Relaxed point defects in K4LiMg2GaAs4 (I-42m)

Each is one defect in a periodic cell, named by the atoms that it adds and removes. Nearby atoms may have rearranged, and its site needn't be the most stable one. Unless it was free, the lattice is the bulk crystal's, which may come from another functional.

One As vacancy (As55Ga14K56Li14Mg28, charge +3), relaxed in r2SCAN+rVV10:
167
Lattice="0 -6.3296 15.2306 -15.8239 -3.1648 -7.6153 -3.1648 -15.8239 -7.6153" pbc="T T T"
K -14.141 -17.322 -12.485
K -17.328 -14.133 -12.482
K -11.105 -17.458 -10.269
K -14.185 -14.179 -10.276
K -17.468 -17.462 -10.147
As -17.323 -20.645 -9.06
As -14.332 -17.321 -9.058
As -17.328 -14.328 -9.058
As -10.997 -14.322 -9.053
As -14.331 -10.992 -9.055
Mg -18.986 -22.149 -7.615
Mg -15.815 -18.993 -7.595
Li -12.657 -18.986 -7.607
Ga -15.822 -15.817 -7.6
Mg -12.669 -15.819 -7.609
Ga -9.526 -15.816 -7.602
Mg -6.417 -15.805 -7.579
Mg -15.828 -12.665 -7.608
Li -12.67 -12.661 -7.606
Mg -9.521 -12.654 -7.606
Li -6.429 -12.638 -7.576
Ga -15.827 -9.522 -7.603
Mg -12.663 -9.517 -7.607
Ga -9.505 -9.497 -7.59
Mg -15.814 -6.41 -7.58
Li -12.648 -6.423 -7.576
As -14.32 -20.651 -6.165
As -17.324 -17.32 -6.169
As -10.997 -17.314 -6.167
As -14.328 -14.322 -6.167
As -10.998 -10.992 -6.162
As -7.997 -7.989 -6.165
As -8.019 -14.315 -6.146
As -4.635 -11.02 -6.119
As -14.324 -8.015 -6.149
As -11.03 -4.63 -6.121
K -17.451 -20.515 -4.931
K -7.904 -17.458 -4.886
K -14.188 -17.437 -4.924
K -17.456 -14.183 -4.913
K -11.149 -14.183 -4.903
K -4.968 -14.144 -4.865
K -14.194 -11.143 -4.902
K -7.903 -11.109 -4.879
K -11.118 -7.898 -4.882
K -4.806 -7.84 -4.895
K -14.154 -4.965 -4.866
K -7.849 -4.8 -4.897
K -14.235 -20.556 -2.755
K -17.346 -17.342 -2.69
K -11.025 -17.338 -2.683
K -14.29 -14.283 -2.688
K -11.029 -11.029 -2.667
K -7.962 -7.957 -2.664
K -1.643 -7.934 -2.653
K -4.709 -4.703 -2.686
K -4.71 -17.359 -2.645
K -7.997 -14.285 -2.645
K -4.705 -11.003 -2.64
K -14.291 -7.994 -2.647
K -11.008 -4.697 -2.642
As -17.465 -20.541 -1.371
As -11.165 -20.486 -1.439
As -14.163 -17.487 -1.438
As -7.832 -17.485 -1.436
As -11.163 -14.155 -1.429
As -4.829 -14.155 -1.439
As -14.155 -11.16 -1.432
As -7.827 -11.151 -1.427
As -11.152 -7.82 -1.431
As -4.827 -7.814 -1.43
As -7.82 -4.82 -1.429
As -1.494 -4.808 -1.423
As -4.814 -1.483 -1.423
Li -15.602 -21.925 -0.149
Mg -12.61 -22.122 0.037
Ga -12.642 -18.966 -0.013
Mg -9.487 -18.986 0.007
Ga -6.331 -18.985 0
Mg -15.797 -18.933 0.038
Li -15.816 -15.793 0
Mg -12.662 -15.809 0.01
Li -9.495 -15.817 0.002
Mg -6.333 -15.817 0.011
Li -3.173 -15.826 0.021
Mg -15.822 -12.658 -0.001
Ga -12.657 -12.653 0.004
Mg -9.495 -12.651 0.015
Ga -6.333 -12.647 0.009
Mg -3.175 -12.646 0.023
Li -15.823 -9.493 -0.005
Mg -12.651 -9.491 0.004
Li -9.49 -9.487 0.009
Mg -6.329 -9.481 0.016
Li -3.169 -9.488 0.01
Ga -12.652 -6.327 0.001
Mg -9.485 -6.325 0.015
Ga -6.325 -6.32 0.007
Mg -3.172 -6.327 0.024
Mg -6.33 -3.164 0.022
Li -3.2 -3.193 -0.016
As -7.827 -20.486 1.449
As -11.169 -17.494 1.444
As -4.83 -17.486 1.441
As -11.157 -11.153 1.45
As -14.155 -7.821 1.441
As -1.498 -7.828 1.447
As -14.167 -20.492 1.462
As -17.487 -17.466 1.462
As -14.16 -14.152 1.454
As -7.825 -14.152 1.454
As -4.831 -11.15 1.453
As -7.817 -7.811 1.461
As -4.814 -4.809 1.46
As -1.424 -1.416 1.465
K -4.697 -20.622 2.649
K -11.017 -20.597 2.71
K -7.981 -17.35 2.673
K -14.271 -17.341 2.71
K -11.024 -14.306 2.673
K -4.697 -14.266 2.684
K -14.294 -11.021 2.65
K -7.941 -11.014 2.682
K -11.02 -7.954 2.679
K -4.691 -7.957 2.702
K -7.945 -4.685 2.691
K -1.64 -4.737 2.731
K -4.864 -17.369 4.817
K -11.048 -11.189 4.817
K -7.909 -20.508 4.904
K -11.127 -17.45 4.93
K -14.189 -14.231 4.904
K -7.865 -14.185 4.925
K -4.796 -11.12 4.926
K -1.53 -7.867 4.934
K -14.177 -7.841 4.852
K -7.854 -7.846 4.928
K -4.798 -4.796 4.931
As -4.661 -20.665 6.177
As -7.992 -17.322 6.188
As -11.001 -14.316 6.188
As -4.646 -14.345 6.2
As -14.345 -10.984 6.176
As -8.024 -10.969 6.199
As -1.668 -10.994 6.174
As -11.055 -7.965 6.244
As -4.668 -7.995 6.174
As -1.666 -4.658 6.176
Mg -3.373 -18.805 7.443
Mg -12.484 -9.697 7.442
Mg -6.343 -15.818 7.617
Mg -9.498 -12.667 7.616
Li -6.326 -12.648 7.644
Mg -3.163 -12.631 7.623
Mg -6.307 -9.488 7.622
Ga -3.162 -9.488 7.613
Li -6.306 -6.318 7.612
Mg -3.167 -6.326 7.61
Ga -3.15 -15.773 7.66
Ga -9.452 -9.475 7.66
As -1.667 -7.992 9.05
As -4.665 -10.988 9.069
As -7.979 -7.989 9.075
K -1.529 -11.133 10.294
K -4.809 -7.854 10.293
K -1.756 -8.08 12.416
Ga -0.245 -6.566 14.951

One As vacancy (As55Ga14K56Li14Mg28, charge +1), relaxed in r2SCAN+rVV10:
167
Lattice="0 -6.3296 15.2306 -15.8239 -3.1648 -7.6153 -3.1648 -15.8239 -7.6153" pbc="T T T"
K -14.192 -17.332 -12.504
K -17.333 -14.194 -12.507
K -11.103 -17.453 -10.277
K -14.177 -14.174 -10.274
K -17.461 -17.459 -10.218
As -17.322 -20.643 -9.058
As -14.328 -17.318 -9.056
As -17.321 -14.329 -9.057
As -10.988 -14.322 -9.052
As -14.327 -10.985 -9.052
Mg -15.816 -18.99 -7.598
Li -12.65 -18.984 -7.609
Ga -15.819 -15.816 -7.6
Mg -12.652 -15.817 -7.608
Ga -9.485 -15.819 -7.609
Mg -6.307 -15.816 -7.619
Mg -15.821 -12.652 -7.608
Li -12.656 -12.653 -7.609
Mg -9.494 -12.656 -7.608
Ga -15.825 -9.483 -7.608
Mg -12.662 -9.492 -7.608
Ga -9.498 -9.493 -7.608
Mg -15.822 -6.303 -7.619
As -14.32 -20.653 -6.167
As -17.319 -17.321 -6.162
As -10.986 -17.315 -6.167
As -14.323 -14.321 -6.168
As -7.985 -14.318 -6.172
As -4.615 -11.055 -6.15
As -10.993 -10.989 -6.166
As -14.324 -7.983 -6.172
As -7.994 -7.991 -6.168
As -11.058 -4.611 -6.148
K -17.453 -20.527 -4.918
K -14.18 -17.444 -4.924
K -7.848 -17.447 -4.925
K -17.454 -14.184 -4.913
K -11.122 -14.185 -4.92
K -4.876 -14.192 -4.899
K -14.191 -11.121 -4.92
K -7.869 -11.131 -4.912
K -11.134 -7.869 -4.911
K -4.796 -7.86 -4.913
K -14.199 -4.874 -4.9
K -7.862 -4.795 -4.911
K -14.255 -20.586 -2.731
K -17.347 -17.362 -2.68
K -4.706 -17.359 -2.668
K -11.012 -17.342 -2.688
K -14.286 -14.283 -2.688
K -7.97 -14.288 -2.669
K -11.02 -11.023 -2.681
K -4.699 -11.016 -2.661
K -14.292 -7.971 -2.67
K -7.959 -7.958 -2.678
K -1.632 -7.936 -2.663
K -11.018 -4.696 -2.661
K -4.695 -4.692 -2.681
As -17.467 -20.548 -1.378
As -11.163 -20.486 -1.441
As -14.156 -17.491 -1.44
As -7.829 -17.486 -1.438
As -11.157 -14.155 -1.438
As -4.822 -14.156 -1.438
As -14.154 -11.159 -1.441
As -7.824 -11.156 -1.435
As -11.154 -7.823 -1.438
As -4.829 -7.82 -1.435
As -7.822 -4.825 -1.434
As -1.498 -4.812 -1.428
As -4.815 -1.493 -1.429
Li -15.676 -22.006 -0.095
Ga -18.879 -25.2 0.033
Mg -12.635 -22.134 0.025
Mg -15.804 -18.964 0.026
Ga -12.648 -18.978 -0.004
Mg -9.487 -18.986 0.005
Ga -6.328 -18.986 -0.001
Mg -3.164 -18.985 -0.001
Li -15.819 -15.812 0.001
Mg -12.655 -15.815 0.005
Li -9.491 -15.819 0.005
Mg -6.328 -15.821 0.007
Li -3.165 -15.824 0.018
Mg -15.824 -12.659 -0.003
Ga -12.655 -12.655 -0.001
Mg -9.491 -12.654 0.007
Ga -6.328 -12.651 0.008
Mg -3.167 -12.651 0.019
Li -15.823 -9.494 -0.005
Mg -12.652 -9.494 -0.001
Li -9.489 -9.489 0.006
Mg -6.327 -9.486 0.01
Li -3.164 -9.486 0.007
Ga -12.651 -6.327 -0.001
Mg -9.485 -6.328 0.009
Ga -6.324 -6.322 0.01
Mg -3.163 -6.32 0.01
Mg -6.319 -3.16 0.01
Li -3.154 -3.15 0.01
As -7.827 -20.486 1.442
As -11.163 -17.494 1.446
As -4.826 -17.486 1.444
As -14.156 -14.156 1.443
As -11.156 -11.156 1.445
As -14.152 -7.821 1.432
As -1.495 -7.823 1.447
As -14.157 -20.488 1.474
As -17.485 -17.482 1.455
As -7.822 -14.153 1.452
As -4.829 -11.156 1.454
As -7.823 -7.822 1.455
As -4.822 -4.821 1.454
As -1.432 -1.427 1.457
K -11.009 -20.609 2.705
K -4.703 -20.625 2.663
K -7.957 -17.355 2.689
K -14.278 -17.338 2.706
K -11.026 -14.286 2.689
K -4.697 -14.289 2.696
K -14.293 -11.031 2.664
K -7.96 -11.02 2.691
K -11.028 -7.962 2.689
K -4.694 -7.957 2.695
K -7.946 -4.69 2.687
K -1.628 -4.685 2.692
K -7.873 -20.52 4.919
K -11.127 -17.451 4.936
K -4.808 -17.453 4.9
K -14.196 -14.199 4.921
K -7.864 -14.187 4.941
K -11.129 -11.135 4.901
K -4.798 -11.125 4.934
K -14.206 -7.875 4.861
K -7.872 -7.852 4.932
K -1.53 -7.857 4.927
K -4.791 -4.793 4.926
As -4.684 -20.659 6.117
As -14.336 -11.007 6.121
As -7.992 -17.317 6.182
As -4.643 -14.356 6.196
As -10.994 -14.318 6.184
As -8.03 -10.971 6.196
As -1.668 -10.997 6.172
As -11.055 -7.972 6.235
As -4.67 -7.997 6.171
As -1.666 -4.661 6.174
Mg -3.222 -19.043 7.543
Mg -12.715 -9.548 7.544
Li -6.341 -18.996 7.595
Mg -6.325 -15.841 7.622
Ga -3.148 -15.835 7.647
Li -12.673 -12.667 7.599
Mg -9.516 -12.652 7.623
Li -6.333 -12.66 7.628
Mg -3.161 -12.653 7.621
Ga -9.509 -9.477 7.647
Mg -6.326 -9.491 7.622
Ga -3.164 -9.493 7.613
Li -6.319 -6.325 7.614
Mg -3.166 -6.33 7.612
As -4.666 -10.995 9.059
As -7.988 -7.991 9.071
As -1.667 -7.997 9.052
K -1.53 -11.114 10.309
K -4.785 -7.859 10.309
K -1.631 -7.957 12.535

One As vacancy (As55Ga14K56Li14Mg28, charge -1), relaxed in r2SCAN+rVV10:
167
Lattice="0 -6.3296 15.2306 -15.8239 -3.1648 -7.6153 -3.1648 -15.8239 -7.6153" pbc="T T T"
K -14.201 -17.353 -12.489
K -17.344 -14.259 -12.517
K -11.119 -17.458 -10.289
K -17.423 -17.434 -10.265
K -14.21 -14.209 -10.296
As -17.321 -20.657 -9.065
As -11.011 -14.331 -9.05
As -14.319 -17.333 -9.019
As -17.327 -14.322 -9.025
As -14.331 -11 -9.05
Mg -6.291 -15.819 -7.65
Mg -15.825 -19.001 -7.597
Li -12.656 -18.996 -7.602
Ga -15.821 -15.825 -7.588
Mg -12.656 -15.828 -7.594
Ga -9.486 -15.83 -7.612
Mg -15.826 -12.655 -7.596
Li -12.665 -12.661 -7.609
Mg -9.502 -12.666 -7.612
Ga -15.83 -9.481 -7.611
Mg -12.666 -9.493 -7.607
Ga -9.5 -9.501 -7.616
Mg -15.827 -6.279 -7.632
As -14.326 -20.669 -6.163
As -17.332 -17.338 -6.156
As -10.991 -17.332 -6.157
As -14.323 -14.323 -6.153
As -7.989 -14.327 -6.182
As -4.643 -11.076 -6.176
As -11.004 -11.002 -6.16
As -14.331 -7.983 -6.176
As -7.985 -8.002 -6.156
As -11.044 -4.654 -6.164
K -4.782 -14.245 -4.958
K -14.235 -4.773 -4.963
K -17.462 -20.551 -4.912
K -14.193 -17.464 -4.923
K -7.854 -17.456 -4.935
K -17.459 -14.198 -4.919
K -11.119 -14.199 -4.922
K -7.861 -11.151 -4.931
K -14.196 -11.119 -4.925
K -11.14 -7.86 -4.929
K -4.8 -7.895 -4.932
K -7.873 -4.805 -4.929
K -14.289 -20.631 -2.696
K -17.361 -17.393 -2.678
K -11.03 -17.371 -2.691
K -4.715 -17.378 -2.696
K -14.293 -14.304 -2.687
K -7.959 -14.302 -2.694
K -11.027 -11.037 -2.688
K -4.696 -11.044 -2.692
K -14.293 -7.962 -2.695
K -7.961 -7.968 -2.688
K -1.632 -7.958 -2.679
K -11.039 -4.695 -2.692
K -4.698 -4.701 -2.681
As -11.155 -20.504 -1.456
As -14.175 -17.498 -1.453
As -17.48 -20.561 -1.404
As -7.837 -17.49 -1.441
As -11.158 -14.174 -1.443
As -4.827 -14.16 -1.445
As -14.163 -11.173 -1.448
As -7.829 -11.171 -1.443
As -11.161 -7.837 -1.447
As -4.828 -7.846 -1.447
As -7.841 -4.834 -1.444
As -1.506 -4.828 -1.438
As -4.837 -1.51 -1.44
Ga -18.912 -25.203 0.034
Mg -12.657 -22.152 0
Li -15.744 -22.095 0.028
Mg -15.813 -19.009 0.006
Ga -12.652 -18.992 0.01
Mg -9.502 -18.996 -0.004
Ga -6.336 -18.996 -0.01
Li -15.828 -15.843 -0.01
Mg -12.658 -15.844 0
Li -9.49 -15.828 0.01
Mg -6.33 -15.829 -0.003
Li -3.167 -15.833 -0.004
Mg -15.83 -12.677 -0.007
Ga -12.661 -12.675 -0.005
Mg -9.494 -12.67 0.001
Ga -6.33 -12.664 0.007
Mg -3.168 -12.664 0.016
Li -15.827 -9.507 -0.006
Mg -12.66 -9.506 -0.007
Li -9.498 -9.506 0
Mg -6.331 -9.501 0.002
Li -3.165 -9.496 0.008
Ga -12.659 -6.339 -0.003
Mg -9.495 -6.34 0.002
Ga -6.334 -6.34 0.005
Mg -3.168 -6.331 0.001
Mg -6.33 -3.171 0.003
Li -3.167 -3.164 0.014
As -7.84 -20.505 1.418
As -17.492 -17.513 1.44
As -4.828 -17.493 1.427
As -14.166 -14.18 1.43
As -11.161 -11.17 1.433
As -14.159 -7.839 1.431
As -7.843 -7.849 1.448
As -4.841 -4.844 1.439
As -14.144 -20.489 1.457
As -11.133 -17.474 1.456
As -7.823 -14.16 1.451
As -4.834 -11.164 1.455
As -1.506 -7.827 1.453
As -1.545 -1.532 1.468
K -11.028 -20.618 2.687
K -4.723 -20.624 2.661
K -14.281 -17.368 2.691
K -7.949 -17.378 2.695
K -11.036 -14.289 2.698
K -4.702 -14.307 2.697
K -14.289 -11.055 2.683
K -7.971 -11.034 2.697
K -11.04 -7.977 2.699
K -4.706 -7.965 2.688
K -7.957 -4.713 2.69
K -1.631 -4.69 2.683
K -7.92 -20.532 4.895
K -11.137 -17.458 4.932
K -4.81 -17.468 4.917
K -14.198 -14.216 4.918
K -7.876 -14.204 4.941
K -11.136 -11.128 4.94
K -4.807 -11.149 4.935
K -14.241 -7.917 4.895
K -7.877 -7.871 4.932
K -1.535 -7.872 4.921
K -4.79 -4.794 4.917
As -4.788 -20.598 6.039
As -14.274 -11.059 6.106
As -8.015 -17.327 6.172
As -4.66 -14.366 6.188
As -11 -14.332 6.18
As -8.02 -10.998 6.187
As -1.673 -11.017 6.168
As -11.035 -7.985 6.197
As -4.667 -8.017 6.162
As -1.665 -4.678 6.172
Mg -3.177 -19.136 7.573
Li -6.348 -19.007 7.556
Mg -6.338 -15.863 7.622
Ga -3.163 -15.887 7.629
Li -12.671 -12.658 7.578
Mg -9.515 -12.669 7.63
Li -6.338 -12.678 7.628
Mg -3.167 -12.685 7.619
Mg -12.768 -9.453 7.629
Ga -9.534 -9.498 7.63
Mg -6.336 -9.506 7.615
Ga -3.166 -9.51 7.606
Li -6.331 -6.34 7.597
Mg -3.171 -6.347 7.603
Mg -0.001 -3.171 7.607
As -7.99 -8.001 9.05
As -1.67 -8.012 9.048
As -4.665 -11.009 9.055
K -1.535 -11.134 10.31
K -4.788 -7.872 10.308
K -1.608 -7.937 12.545

One As vacancy (As55Ga14K56Li14Mg28, atomic moments summing to 0.4 μB), relaxed in r2SCAN+rVV10:
167
Lattice="0 -6.3296 15.2306 -15.8239 -3.1648 -7.6153 -3.1648 -15.8239 -7.6153" pbc="T T T"
K -14.207 -17.334 -12.495
K -17.334 -14.234 -12.51
K -11.112 -17.453 -10.28
K -14.196 -14.192 -10.284
K -17.435 -17.437 -10.242
As -17.322 -20.649 -9.059
As -14.321 -17.322 -9.027
As -17.323 -14.321 -9.032
As -10.998 -14.325 -9.048
As -14.33 -10.991 -9.048
Mg -15.821 -18.994 -7.594
Li -12.653 -18.988 -7.601
Ga -15.819 -15.818 -7.588
Mg -12.652 -15.82 -7.597
Ga -9.483 -15.823 -7.608
Mg -6.297 -15.814 -7.639
Mg -15.823 -12.65 -7.598
Li -12.661 -12.655 -7.609
Mg -9.497 -12.66 -7.609
Ga -15.828 -9.478 -7.607
Mg -12.665 -9.49 -7.606
Ga -9.502 -9.495 -7.613
Mg -15.821 -6.287 -7.63
As -14.324 -20.662 -6.162
As -17.325 -17.327 -6.155
As -10.984 -17.321 -6.159
As -14.321 -14.318 -6.156
As -7.985 -14.321 -6.174
As -4.631 -11.067 -6.166
As -10.998 -10.993 -6.163
As -14.328 -7.979 -6.172
As -7.994 -7.997 -6.166
As -11.056 -4.629 -6.16
K -17.458 -20.539 -4.912
K -14.185 -17.453 -4.924
K -7.843 -17.45 -4.934
K -17.457 -14.189 -4.917
K -11.119 -14.189 -4.921
K -4.813 -14.22 -4.929
K -14.193 -11.116 -4.923
K -7.865 -11.142 -4.922
K -11.141 -7.861 -4.921
K -4.798 -7.877 -4.922
K -14.22 -4.803 -4.933
K -7.87 -4.798 -4.92
K -14.279 -20.613 -2.702
K -17.354 -17.38 -2.675
K -11.019 -17.352 -2.69
K -4.707 -17.364 -2.684
K -14.289 -14.292 -2.687
K -7.962 -14.293 -2.684
K -11.023 -11.027 -2.685
K -4.696 -11.029 -2.676
K -14.293 -7.963 -2.684
K -7.961 -7.962 -2.683
K -1.632 -7.948 -2.669
K -11.03 -4.693 -2.676
K -4.694 -4.693 -2.679
As -17.474 -20.561 -1.38
As -11.16 -20.488 -1.449
As -14.161 -17.493 -1.446
As -7.83 -17.486 -1.443
As -11.156 -14.16 -1.443
As -4.825 -14.156 -1.439
As -14.158 -11.163 -1.445
As -7.826 -11.162 -1.438
As -11.158 -7.828 -1.442
As -4.83 -7.829 -1.438
As -7.83 -4.83 -1.436
As -1.502 -4.82 -1.432
As -4.827 -1.501 -1.433
Ga -18.886 -25.187 0.022
Li -15.719 -22.057 0.004
Mg -12.648 -22.139 0.016
Mg -15.808 -18.985 0.019
Ga -12.648 -18.979 0.003
Mg -9.493 -18.987 -0.002
Ga -6.33 -18.988 -0.006
Li -15.824 -15.826 -0.003
Mg -12.656 -15.825 0.001
Li -9.49 -15.821 0.005
Mg -6.328 -15.823 0.003
Li -3.165 -15.826 0.008
Mg -15.827 -12.665 -0.006
Ga -12.658 -12.662 -0.005
Mg -9.492 -12.66 0.004
Ga -6.329 -12.657 0.008
Mg -3.167 -12.656 0.02
Li -15.825 -9.498 -0.006
Mg -12.657 -9.497 -0.003
Li -9.493 -9.495 0.003
Mg -6.329 -9.493 0.007
Li -3.164 -9.488 0.012
Ga -12.656 -6.331 -0.001
Mg -9.492 -6.332 0.007
Ga -6.33 -6.33 0.008
Mg -3.165 -6.323 0.007
Mg -6.324 -3.163 0.007
Li -3.158 -3.153 0.013
As -7.832 -20.491 1.429
As -11.147 -17.479 1.446
As -4.828 -17.489 1.438
As -14.159 -14.163 1.435
As -11.159 -11.162 1.44
As -14.157 -7.829 1.433
As -4.833 -4.834 1.447
As -14.136 -20.469 1.463
As -17.489 -17.497 1.45
As -7.824 -14.156 1.451
As -4.833 -11.159 1.457
As -7.832 -7.833 1.452
As -1.5 -7.819 1.454
As -1.482 -1.472 1.452
K -11.014 -20.609 2.697
K -4.716 -20.624 2.663
K -7.954 -17.363 2.692
K -14.278 -17.345 2.7
K -11.031 -14.286 2.694
K -4.7 -14.297 2.697
K -14.292 -11.043 2.672
K -7.966 -11.026 2.695
K -11.036 -7.968 2.697
K -4.698 -7.96 2.693
K -7.953 -4.696 2.689
K -1.629 -4.678 2.684
K -7.897 -20.526 4.906
K -11.134 -17.456 4.934
K -4.812 -17.467 4.911
K -14.199 -14.209 4.918
K -7.87 -14.193 4.942
K -11.141 -11.131 4.923
K -4.805 -11.135 4.937
K -14.232 -7.901 4.879
K -7.881 -7.858 4.936
K -1.532 -7.86 4.924
K -4.792 -4.793 4.923
As -4.75 -20.628 6.064
As -14.306 -11.047 6.098
As -8.008 -17.319 6.177
As -4.651 -14.361 6.191
As -10.997 -14.326 6.182
As -8.028 -10.98 6.19
As -1.671 -11.004 6.17
As -11.056 -7.977 6.229
As -4.67 -8.003 6.167
As -1.666 -4.666 6.171
Mg -3.205 -19.102 7.556
Li -6.346 -19.002 7.573
Mg -6.331 -15.852 7.621
Ga -3.156 -15.863 7.641
Li -12.675 -12.661 7.586
Mg -9.519 -12.656 7.625
Li -6.337 -12.667 7.626
Mg -3.165 -12.669 7.621
Mg -12.759 -9.506 7.582
Ga -9.526 -9.484 7.641
Mg -6.334 -9.495 7.62
Ga -3.167 -9.5 7.61
Li -6.327 -6.33 7.608
Mg -3.168 -6.336 7.607
Mg 0 -3.164 7.612
As -1.67 -8.003 9.049
As -4.667 -10.999 9.057
As -7.991 -7.993 9.063
K -1.532 -11.121 10.311
K -4.786 -7.861 10.311
K -1.616 -7.943 12.543

One As vacancy (As55Ga14K56Li14Mg28, charge +2, atomic moments summing to 0.3 μB), relaxed in r2SCAN+rVV10:
167
Lattice="0 -6.3296 15.2306 -15.8239 -3.1648 -7.6153 -3.1648 -15.8239 -7.6153" pbc="T T T"
K -14.177 -17.33 -12.492
K -17.326 -14.174 -12.492
K -11.106 -17.457 -10.277
K -14.18 -14.178 -10.275
K -17.461 -17.459 -10.185
As -17.321 -20.646 -9.057
As -14.328 -17.32 -9.055
As -17.323 -14.33 -9.056
As -10.99 -14.325 -9.052
As -14.329 -10.989 -9.053
Mg -15.814 -18.992 -7.595
Li -12.653 -18.987 -7.609
Ga -15.82 -15.818 -7.597
Mg -12.66 -15.82 -7.608
Ga -9.503 -15.819 -7.607
Mg -6.37 -15.814 -7.601
Mg -15.823 -12.661 -7.607
Li -12.661 -12.658 -7.608
Mg -9.505 -12.656 -7.61
Li -6.371 -12.653 -7.607
Ga -15.824 -9.502 -7.607
Mg -12.66 -9.504 -7.611
Ga -9.499 -9.496 -7.601
Mg -15.818 -6.368 -7.602
Li -12.658 -6.37 -7.605
As -14.318 -20.654 -6.165
As -17.32 -17.322 -6.163
As -10.988 -17.315 -6.169
As -14.323 -14.322 -6.166
As -7.998 -14.316 -6.159
As -10.993 -10.991 -6.168
As -14.32 -7.998 -6.16
As -7.994 -7.993 -6.168
As -4.623 -11.043 -6.141
As -11.045 -4.623 -6.141
K -17.449 -20.52 -4.924
K -7.879 -17.453 -4.902
K -14.182 -17.442 -4.923
K -17.453 -14.185 -4.912
K -11.131 -14.186 -4.912
K -4.906 -14.173 -4.882
K -14.19 -11.132 -4.913
K -7.88 -11.122 -4.897
K -11.125 -7.881 -4.896
K -4.799 -7.856 -4.907
K -14.178 -4.907 -4.883
K -7.857 -4.801 -4.906
K -14.243 -20.575 -2.739
K -17.342 -17.353 -2.686
K -4.705 -17.359 -2.656
K -11.017 -17.342 -2.684
K -14.285 -14.283 -2.688
K -7.978 -14.29 -2.657
K -11.023 -11.028 -2.676
K -4.698 -11.014 -2.653
K -14.292 -7.98 -2.659
K -7.96 -7.961 -2.674
K -1.637 -7.94 -2.661
K -11.014 -4.696 -2.655
K -4.703 -4.702 -2.686
As -17.462 -20.545 -1.38
As -11.159 -20.487 -1.441
As -14.155 -17.489 -1.44
As -7.828 -17.488 -1.437
As -11.158 -14.155 -1.435
As -4.824 -14.158 -1.438
As -14.152 -11.16 -1.437
As -7.823 -11.157 -1.432
As -11.153 -7.823 -1.435
As -4.827 -7.818 -1.434
As -7.819 -4.824 -1.434
As -1.496 -4.812 -1.433
As -4.814 -1.491 -1.433
Li -15.643 -21.975 -0.108
Mg -12.62 -22.129 0.031
Mg -15.797 -18.95 0.031
Ga -12.643 -18.974 -0.008
Mg -9.484 -18.987 0.007
Ga -6.328 -18.987 0
Li -15.816 -15.807 0
Mg -12.655 -15.813 0.007
Li -9.491 -15.819 0.004
Mg -6.33 -15.821 0.009
Li -3.166 -15.825 0.021
Mg -15.82 -12.659 -0.002
Ga -12.654 -12.656 0
Mg -9.491 -12.655 0.01
Ga -6.33 -12.651 0.011
Mg -3.17 -12.651 0.022
Li -15.821 -9.495 -0.005
Mg -12.65 -9.494 0.002
Li -9.488 -9.49 0.007
Mg -6.327 -9.487 0.013
Li -3.165 -9.489 0.008
Mg -15.821 -6.327 0.001
Ga -12.649 -6.328 0.002
Mg -9.484 -6.328 0.011
Ga -6.324 -6.323 0.007
Mg -3.168 -6.326 0.016
Mg -6.325 -3.165 0.015
Li -3.175 -3.172 -0.006
As -7.825 -20.487 1.447
As -11.163 -17.495 1.444
As -4.826 -17.488 1.445
As -14.155 -14.155 1.45
As -11.156 -11.157 1.449
As -14.152 -7.823 1.436
As -1.493 -7.825 1.445
As -14.158 -20.489 1.468
As -17.486 -17.478 1.455
As -7.822 -14.154 1.453
As -4.829 -11.156 1.455
As -7.818 -7.819 1.456
As -4.815 -4.816 1.457
As -1.433 -1.43 1.452
K -11.012 -20.607 2.703
K -4.695 -20.626 2.654
K -7.965 -17.352 2.682
K -14.273 -17.343 2.703
K -11.021 -14.295 2.68
K -4.695 -14.281 2.693
K -14.292 -11.024 2.653
K -7.951 -11.019 2.687
K -11.019 -7.96 2.683
K -4.693 -7.96 2.696
K -7.945 -4.692 2.688
K -1.632 -4.716 2.714
K -14.18 -7.852 4.849
K -7.893 -20.515 4.909
K -11.126 -17.452 4.931
K -4.823 -17.416 4.868
K -14.191 -14.221 4.909
K -7.863 -14.187 4.932
K -11.092 -11.153 4.867
K -4.795 -11.124 4.929
K -1.528 -7.863 4.932
K -7.861 -7.85 4.928
K -4.792 -4.796 4.929
As -4.665 -20.665 6.151
As -7.989 -17.323 6.182
As -4.641 -14.354 6.196
As -10.998 -14.317 6.182
As -14.339 -10.992 6.152
As -8.026 -10.971 6.195
As -1.666 -10.995 6.173
As -11.051 -7.969 6.234
As -4.667 -7.997 6.172
As -1.665 -4.661 6.177
Mg -3.266 -18.938 7.513
Mg -12.61 -9.596 7.513
Mg -6.332 -15.83 7.617
Ga -3.148 -15.81 7.65
Mg -9.504 -12.662 7.617
Li -6.329 -12.657 7.631
Mg -3.16 -12.644 7.62
Ga -9.483 -9.478 7.648
Mg -6.315 -9.491 7.62
Ga -3.161 -9.492 7.612
Li -6.313 -6.324 7.613
Mg -3.164 -6.33 7.613
As -4.664 -10.994 9.063
As -7.985 -7.996 9.071
As -1.665 -7.996 9.052
K -1.526 -11.125 10.297
K -4.796 -7.857 10.297
K -1.691 -8.018 12.472
Ga -0.088 -6.414 15.085
